Relaxed surfaces of HfZrC2 (R-3m)

Miller indices refer to the conventional cell with roughly a = 3.3 Å, c = 16.2 Å. A slab's termination, or an adsorbate's site, needn't be the most stable one. Unless it was free, the lattice is the bulk crystal's, which may come from another functional.

A (10-14) slab (14 C, 7 Hf and 7 Zr atoms), relaxed in r2SCAN:
28
Lattice="3.3063 0 0 0 6.6127 0 0 0 29.0514" pbc="T T F"
C 0 3.328 7.52
C 0 6.591 7.532
Zr 1.653 1.65 7.581
Hf 1.653 4.962 7.611
C 1.653 1.637 9.834
C 1.653 4.976 9.825
Hf 0 0.002 9.868
Zr 0 3.304 9.871
C 0 0.018 12.165
Hf 1.653 1.653 12.193
C 0 3.289 12.19
Zr 1.653 4.96 12.194
Zr 0 0 14.526
C 1.653 1.67 14.512
Hf 0 3.306 14.526
C 1.653 4.943 14.539
Zr 1.653 1.652 16.857
C 0 3.324 16.861
Hf 1.653 4.96 16.858
C 0 6.595 16.886
C 1.653 1.636 19.227
Zr 0 3.309 19.18
C 1.653 4.976 19.218
Hf 0 6.61 19.183
Hf 1.653 1.65 21.44
C 0 0.021 21.519
C 0 3.285 21.531
Zr 1.653 4.962 21.471
